Relaxed structures from a DFT study of interstitial Hf near the interface of monoclinic HfO2(001) on amorphous SiO2

They can include metastable forms and reference structures, such as a clean host or a free molecule. Learned potentials proposed many of the starting structures, and made any amorphous part.

A periodic cell (Hf101O356Si78), relaxed in HSE06:
535
Lattice="11.5873 11.5557 0 -11.3424 11.5557 0 0 0 26.6217" pbc="T T T"
O 2.91 8.57 0.007
O 0.659 15.63 0.049
O 3.036 20.225 0.028
O -0.969 1.808 0.076
O -3.59 8.873 0.109
O 7.968 8.857 0.087
O 3.451 11.288 0.082
O -0.845 13.365 0.113
O 1.224 6.711 0.174
O -5.35 15.648 0.152
O 1.346 18.304 0.215
O -7.807 11.357 0.255
O 6.253 15.679 0.307
O 0.612 9.289 0.501
O 2.907 13.827 0.516
O -1.689 16.811 0.534
O 0.745 20.868 0.495
O -1.872 5.314 0.568
O 5.485 7.027 0.586
O 7.601 11.804 0.615
Hf 3.587 6.688 0.743
Hf 5.717 11.395 0.661
O -3.963 11.737 0.665
O -8.479 14.033 0.714
O -6.024 7.004 0.759
Hf 3.647 18.329 0.945
Hf -1.455 9.03 1.005
Hf -5.902 11.479 1.023
Hf -1.324 20.569 0.955
Hf 0.86 2.214 1.124
Hf -3.571 15.975 1.119
Hf 0.904 13.765 1.223
Hf -3.736 4.464 1.251
Hf -2.289 12.349 1.38
Hf 9.284 12.344 1.385
Hf 4.831 14.723 1.389
Hf 2.427 10.059 1.534
Hf -8.993 10.155 1.489
Hf -6.772 14.781 1.51
Hf 0.128 5.563 1.57
Hf 6.828 7.959 1.61
Hf 0.274 17.136 1.58
Hf -4.641 7.939 1.685
O -10.119 11.87 1.747
O 1.332 11.852 1.778
O 8.432 14.226 1.806
O 3.738 16.448 1.752
O 3.672 5.01 1.902
O -5.608 9.668 1.896
O 5.854 9.704 1.854
O -3.016 14.271 1.885
O -0.823 7.354 1.999
O -0.69 18.902 1.987
O -1.368 10.719 2.385
O 10.148 10.677 2.382
O -5.891 13.029 2.427
O 5.59 12.981 2.355
O -3.584 17.687 2.35
O 0.933 3.771 2.503
O -3.728 6.143 2.476
O 3.267 8.34 2.531
O -8.16 8.375 2.534
O 1.046 15.326 2.535
O -0.613 1.738 2.702
O -2.84 8.661 2.714
O 8.616 8.652 2.69
O -0.511 13.3 2.74
O -5.031 15.589 2.747
O 3.852 10.937 2.779
O -7.5 10.99 2.798
O 6.423 15.553 2.828
O 1.826 17.831 2.808
O 1.594 6.262 2.865
O -1.135 5.105 3.221
O 1.229 9.726 3.239
O 3.671 14.398 3.23
O -0.982 16.675 3.228
O -3.232 12.129 3.286
O 8.284 12.099 3.272
O 1.436 21.327 3.264
O 5.879 7.543 3.408
O -7.758 14.454 3.35
O -5.565 7.561 3.505
Hf -11.114 11.555 3.626
Hf 0.344 11.556 3.64
Hf 2.587 4.669 3.748
Hf -1.958 6.958 3.708
Hf 4.838 9.322 3.711
Hf 7.283 13.825 3.677
Hf -4.184 13.893 3.716
Hf 2.753 16.169 3.692
Hf -1.841 18.516 3.678
Hf -6.62 9.316 3.765
Hf 4.098 12.59 4.023
Hf -0.595 3.334 4.121
Hf 1.767 7.938 4.104
Hf -2.804 10.309 4.096
Hf 8.671 10.285 4.078
Hf -7.38 12.611 4.116
Hf -5.032 17.24 4.132
Hf 1.894 19.508 4.104
Hf -5.139 5.663 4.187
Hf -0.465 14.906 4.152
O 6.658 9.999 4.442
O -9.398 12.348 4.42
O 2.063 12.333 4.407
O -2.601 3.03 4.495
O 4.331 5.382 4.518
O -4.813 10.035 4.461
O -2.468 14.591 4.522
O 4.451 16.933 4.482
O -0.113 19.132 4.537
O -0.243 7.56 4.569
O 10.552 10.549 5.025
O -0.924 10.56 5.031
O 5.992 12.86 5.024
O 1.298 3.628 5.106
O -3.238 5.928 5.119
O 3.644 8.242 5.136
O -5.474 12.885 5.067
O 1.438 15.188 5.096
O -3.132 17.481 5.066
O -7.822 8.243 5.151
O -0.312 1.46 5.325
O 4.386 10.707 5.33
O -0.18 13.024 5.335
O 2.074 6.069 5.426
O -2.513 8.387 5.371
O -7.086 10.716 5.366
O -4.732 15.336 5.361
O 6.739 15.326 5.385
O 2.194 17.627 5.405
O -2.382 19.931 5.355
O -0.961 4.375 5.945
O 1.365 8.977 5.901
O -3.182 11.3 5.923
O 8.284 11.286 5.905
O 3.728 13.588 5.895
O 1.492 20.518 5.911
O 5.969 6.614 6.013
O -7.751 13.574 5.97
O -0.836 15.943 5.95
O -5.504 6.586 6.053
Hf 1.574 1.737 6.301
Hf -2.967 4.049 6.339
Hf -0.609 8.621 6.337
Hf -5.178 10.963 6.308
Hf 6.284 10.953 6.276
Hf 1.725 13.289 6.28
Hf -2.848 15.619 6.338
Hf -0.484 20.176 6.328
Hf 3.946 6.357 6.375
Hf 4.052 17.908 6.372
Hf 3.11 9.65 6.728
Hf -1.433 11.979 6.706
Hf 10.024 11.965 6.696
Hf -6.015 14.315 6.738
Hf 5.446 14.301 6.711
Hf 0.764 5.062 6.794
Hf -3.761 7.346 6.79
Hf -8.363 9.652 6.75
Hf 0.904 16.622 6.781
Hf -3.639 18.908 6.768
O -9.34 11.437 7.042
O 2.143 11.441 7.036
O -4.749 9.123 7.104
O 6.729 9.128 7.101
O -2.371 13.796 7.132
O 9.095 13.782 7.125
O 4.493 16.084 7.138
O 4.383 4.54 7.159
O -0.149 6.857 7.237
O -0.023 18.412 7.223
O -0.586 10.281 7.634
O 6.334 12.599 7.648
O -0.46 21.833 7.634
O 1.651 3.354 7.722
O -5.131 12.605 7.673
O 1.778 14.907 7.706
O -2.77 17.22 7.74
O -2.891 5.653 7.764
O -7.464 7.957 7.763
O 4.007 7.964 7.755
O -6.678 10.519 7.941
O 4.79 10.516 7.919
O 0.231 12.842 7.943
O 0.102 1.29 7.951
O 2.454 5.916 8.047
O -2.109 8.192 8.036
O -4.318 15.184 7.982
O 7.151 15.174 7.99
O 2.577 17.468 8.036
O -1.982 19.749 8.028
O 2.007 9.295 8.495
O -2.516 11.638 8.514
O 8.949 11.63 8.509
O 4.409 13.985 8.531
O 2.132 20.857 8.512
O -0.312 4.705 8.619
O -7.041 14.001 8.564
O -0.184 16.262 8.607
O -4.794 7.035 8.68
O 6.662 7.031 8.659
Hf -5.795 8.805 8.944
Hf 5.672 8.807 8.931
Hf -10.378 11.112 8.879
Hf 1.092 11.109 8.867
Hf -3.43 13.426 8.901
Hf 8.038 13.423 8.897
Hf 3.324 4.213 8.986
Hf 3.452 15.76 8.97
Hf -1.236 6.512 9.071
Hf -1.108 18.067 9.058
Hf 4.829 12.149 9.276
Hf -6.641 12.154 9.296
Hf 0.159 2.894 9.384
Hf -4.362 5.202 9.429
Hf -2.091 9.834 9.358
Hf 9.38 9.83 9.356
Hf 0.285 14.45 9.366
Hf -4.244 16.767 9.426
Hf 2.488 7.555 9.45
Hf 2.615 19.106 9.455
O -4.076 9.541 9.733
O 7.396 9.527 9.735
O -8.64 11.826 9.666
O 2.832 11.81 9.657
O -1.828 2.44 9.869
O 0.526 7.1 9.926
O -1.702 13.989 9.864
O 5.22 16.449 9.862
O -6.245 16.456 9.87
O 0.652 18.654 9.92
O -0.211 10.133 10.194
O 6.712 12.399 10.248
O -0.087 21.688 10.201
O 2.02 3.184 10.318
O -4.755 12.401 10.262
O 2.145 14.737 10.298
O -2.503 5.367 10.384
O -7.037 7.738 10.39
O 4.426 7.741 10.382
O -2.379 16.916 10.359
O -6.327 10.231 10.521
O 5.142 10.231 10.505
O 0.591 12.546 10.538
O -4.009 14.847 10.525
O 7.459 14.847 10.528
O 0.464 0.992 10.56
O 2.834 5.603 10.648
O 2.958 17.158 10.636
O -1.775 7.907 10.74
O -1.648 19.456 10.737
O 2.108 8.83 11.105
O -2.495 10.95 11.138
O 8.976 10.951 11.138
O -7.025 13.172 11.083
O 4.442 13.18 11.057
O 2.235 20.381 11.109
O -0.089 15.428 11.243
O -0.214 3.873 11.26
O -4.748 6.123 11.524
Hf -9.022 12.772 11.538
Hf 2.445 12.768 11.516
O -4.62 17.686 11.514
Hf -2.251 3.632 11.585
Hf 4.714 5.929 11.631
Hf -4.407 10.468 11.608
Hf 7.065 10.461 11.601
Hf -2.126 15.182 11.57
Hf 4.834 17.48 11.629
Hf 0.109 8.245 11.714
Hf 0.236 19.796 11.713
Hf -0.706 11.533 11.825
Hf 10.761 11.527 11.847
Hf -5.214 13.762 11.8
Hf 6.25 13.757 11.788
Hf -7.614 9.467 11.903
Hf 3.853 9.468 11.888
Hf 1.552 4.596 12.047
Hf 1.675 16.149 12.028
O -8.458 11.135 12.34
O 3.023 11.141 12.333
Hf -3.07 7.041 12.412
O -3.952 8.77 12.384
O 7.527 8.771 12.393
Hf -2.937 18.597 12.409
O -6.33 15.425 12.497
O 5.132 15.418 12.491
O 1.455 6.872 12.584
O 1.583 18.425 12.582
O -0.441 9.839 12.705
O -0.316 21.382 12.712
O -1.704 13.205 12.789
O 9.758 13.202 12.799
O 2.664 14.45 12.837
O 2.549 2.898 12.864
O -4.137 12.232 12.881
O 7.325 12.231 12.874
O -7.46 7.706 12.998
O 4.004 7.709 12.99
O -3.721 14.628 13.036
O 7.738 14.628 13.034
O -2.132 4.958 13.085
O -6.023 10.523 13.1
O 5.453 10.513 13.079
O 0.82 12.216 13.141
O -2.005 16.514 13.056
O -0.996 7.079 13.2
O -10.65 12.216 13.178
O -0.862 18.628 13.197
O 3.284 5.394 13.283
O 3.406 16.946 13.277
Si 4.116 14.667 13.54
Si 2.716 6.889 13.592
O -6.548 13.177 13.614
O 4.902 13.163 13.59
Si -3.088 13.262 13.642
Si 8.369 13.262 13.642
Si -7.339 14.681 13.56
O 0.583 16.328 13.643
Si 2.838 18.44 13.596
O 0.455 4.782 13.661
Si -0.896 5.584 13.947
Si -0.77 17.125 13.928
Si 5.156 11.616 14.227
O 1.61 9.837 14.268
Si -6.305 11.628 14.251
O 1.733 21.4 14.296
O -3.441 6.949 14.39
O -3.279 18.482 14.387
Si -10.632 11.3 14.501
Si 0.834 11.296 14.46
O 2.312 7.424 15.066
O -0.671 11.034 15.05
O 10.787 11.02 15.071
O -7.548 11.123 15.106
O 3.924 11.073 15.074
O -7.431 15.093 15.076
O 3.999 15.063 15.057
O 2.434 18.98 15.07
O -3.133 13.237 15.265
O 8.316 13.245 15.265
O -5.188 11.803 15.392
O 6.259 11.816 15.375
O -1.091 5.374 15.545
Si 1.627 8.818 15.54
O -2.474 9.112 15.534
O -0.979 16.872 15.516
O 8.982 9.093 15.556
Si 1.758 20.375 15.56
O 1.637 11.981 15.71
Si -3.252 7.696 15.788
O -9.84 11.97 15.77
Si -3.093 19.205 15.799
O 0.086 8.669 15.972
Si -1.101 9.788 16.003
O 0.218 20.224 16.007
Si -0.985 21.328 16.023
Si -4.435 12.943 16.238
Si 7.004 12.955 16.226
Si 2.901 11.149 16.303
Si -8.555 11.156 16.35
O -5.322 14.298 16.436
O 6.117 14.312 16.421
O 6.813 7.824 16.494
O -4.679 7.994 16.464
Si -6.711 15.146 16.508
Si 4.723 15.153 16.483
O -8.972 9.612 16.697
O 2.467 9.619 16.681
O 4.808 5.16 16.822
O 4.886 16.733 16.756
O -2.462 6.897 16.986
O -2.248 18.445 16.985
Si -1.239 5.849 17.081
Si -1.066 17.353 17.053
O -1.249 10.344 17.494
O 10.195 10.329 17.512
O -7.773 14.525 17.54
O 3.664 14.548 17.529
O 0.347 18.007 17.49
O 0.131 6.561 17.562
O -7.919 11.892 17.631
O 3.524 11.908 17.569
O -6.87 7.712 17.703
O 4.577 7.713 17.656
O -4.122 12.339 17.702
O 7.305 12.349 17.691
Si 6.085 8.314 17.831
Si 4.193 6.159 17.945
Si -5.381 8.366 17.852
O 6.331 9.901 17.88
Si 4.357 17.701 17.948
O -5.23 9.956 18.038
O 2.606 6 18.082
O -1.476 4.697 18.241
O -1.331 16.216 18.217
O 2.789 17.533 18.203
Si -8.215 13.273 18.439
Si 3.192 13.273 18.381
Si 7.017 11.102 18.714
O 1.618 13.303 18.702
O 1.551 1.741 18.755
Si 1.194 6.368 18.752
Si -4.425 11.147 18.784
Si 1.328 17.891 18.759
Si -1.395 10.601 19.065
Si 10.042 10.611 19.076
O -4.775 7.699 19.213
O 5.183 17.182 19.233
O 4.909 5.7 19.315
O 6.589 7.724 19.268
O -2.983 10.709 19.392
O 8.452 10.745 19.389
O -0.589 11.941 19.434
O 10.879 11.942 19.419
O 1.334 7.72 19.606
O 1.379 19.277 19.562
Si -0.758 4.389 19.696
O 0.651 5.186 19.71
O 4.076 13.299 19.714
Si -0.655 15.937 19.696
O 0.752 16.74 19.734
O -7.302 13.364 19.761
Si 0.388 1.48 19.853
O -0.709 9.391 19.897
O 5.92 11.398 19.857
Si 0.505 13.04 19.854
O -0.648 20.955 19.934
O -0.451 2.839 19.981
O -5.396 11.584 19.995
O -0.337 14.395 20.018
Si -5.287 6.428 20.065
Si 6.071 6.456 20.133
O -4.044 5.469 20.372
O -9.699 10.108 20.412
O 1.82 10.123 20.449
O -4.022 17.036 20.37
Si 0.73 8.916 20.476
Si 0.799 20.457 20.467
Si 4.923 12.345 20.691
Si -6.516 12.416 20.805
O -1.594 16.432 20.916
O -1.651 4.854 20.968
O -10.187 12.542 21.214
O 1.304 12.556 21.2
O -6.015 6.819 21.469
Si -9.305 11.206 21.542
O -7.705 11.503 21.47
O 5.946 13.263 21.523
Si -3.117 4.984 21.598
O 5.388 6.835 21.565
Si 2.186 11.234 21.583
O 3.789 11.542 21.561
Si -3.059 16.533 21.563
O -5.662 13.252 21.893
O 0.537 8.47 22.025
O 5.368 15.754 21.988
O 0.656 19.99 22.017
O -3.583 15.08 22.105
O -6.045 15.789 22.054
O 7.88 15.112 22.15
Si 6.371 14.544 22.379
Si -5.082 14.599 22.57
Si 5.137 17.256 22.552
Si 4.993 5.7 22.655
O -3.168 6.119 22.776
O -3.102 17.665 22.75
O -9.781 10.567 22.977
O 1.687 10.597 23.012
O 3.641 17.357 23.082
O 3.487 5.664 23.154
Si 0.721 9.317 23.385
Si 0.847 20.843 23.376
O -5.515 5.868 23.861
O -0.722 9.783 23.928
O 6.172 14.026 23.907
O -0.585 21.313 23.926
O 5.924 5.918 23.961
Si -4.103 6.582 24.025
Si -3.976 18.154 24.035
O 1.408 4.922 24.227
O -4.294 8.172 24.212
O 7.185 8.18 24.244
O -5.114 14.432 24.172
Si -6.849 10.146 24.286
O -7.287 11.702 24.269
O -1.193 12.235 24.327
O 10.34 12.223 24.296
O -0.435 3.053 24.37
O -0.085 14.511 24.416
O 1.807 16.256 24.358
Si 2.99 4.815 24.455
O -3.2 10.441 24.506
O 8.301 10.45 24.482
O -7.969 14.796 24.54
Si 3.327 16.722 24.549
O 1.302 8.394 24.576
O 3.644 12.962 24.587
O 1.452 19.939 24.572
O -0.981 5.53 24.747
Si -1.654 10.755 24.795
Si 9.842 10.763 24.779
O -0.67 17.011 24.755
Si 4.913 13.971 24.896
O 4.232 15.422 24.914
Si 0.14 4.417 25.013
Si 0.444 15.894 25.063
Si -0.367 1.671 25.166
Si -0.246 13.148 25.217
Si -4.156 9.389 25.277
Si 7.311 9.436 25.274
O -3.456 6.07 25.427
O -3.234 17.567 25.371
O -5.6 10.141 25.525
Hf -8.048 13.054 25.493
O 1.191 1.369 25.588
O 5.967 10.2 25.686
O 1.252 12.607 25.688
O 3.585 17.763 25.697
O 3.486 5.584 25.773
Si -1.896 6.243 25.84
Si -4.735 14.331 25.766
Si -1.667 17.734 25.789
O -1.394 7.737 26.046
Si 2.889 12.622 25.984
O -1.192 19.231 26.016
Si 1.378 8.197 26.169
Si 1.527 19.778 26.173
O -1.503 10.743 26.411
O 9.999 10.742 26.396
O -6.081 13.364 26.384
O 5.321 13.362 26.362
O 0.459 4.117 26.606
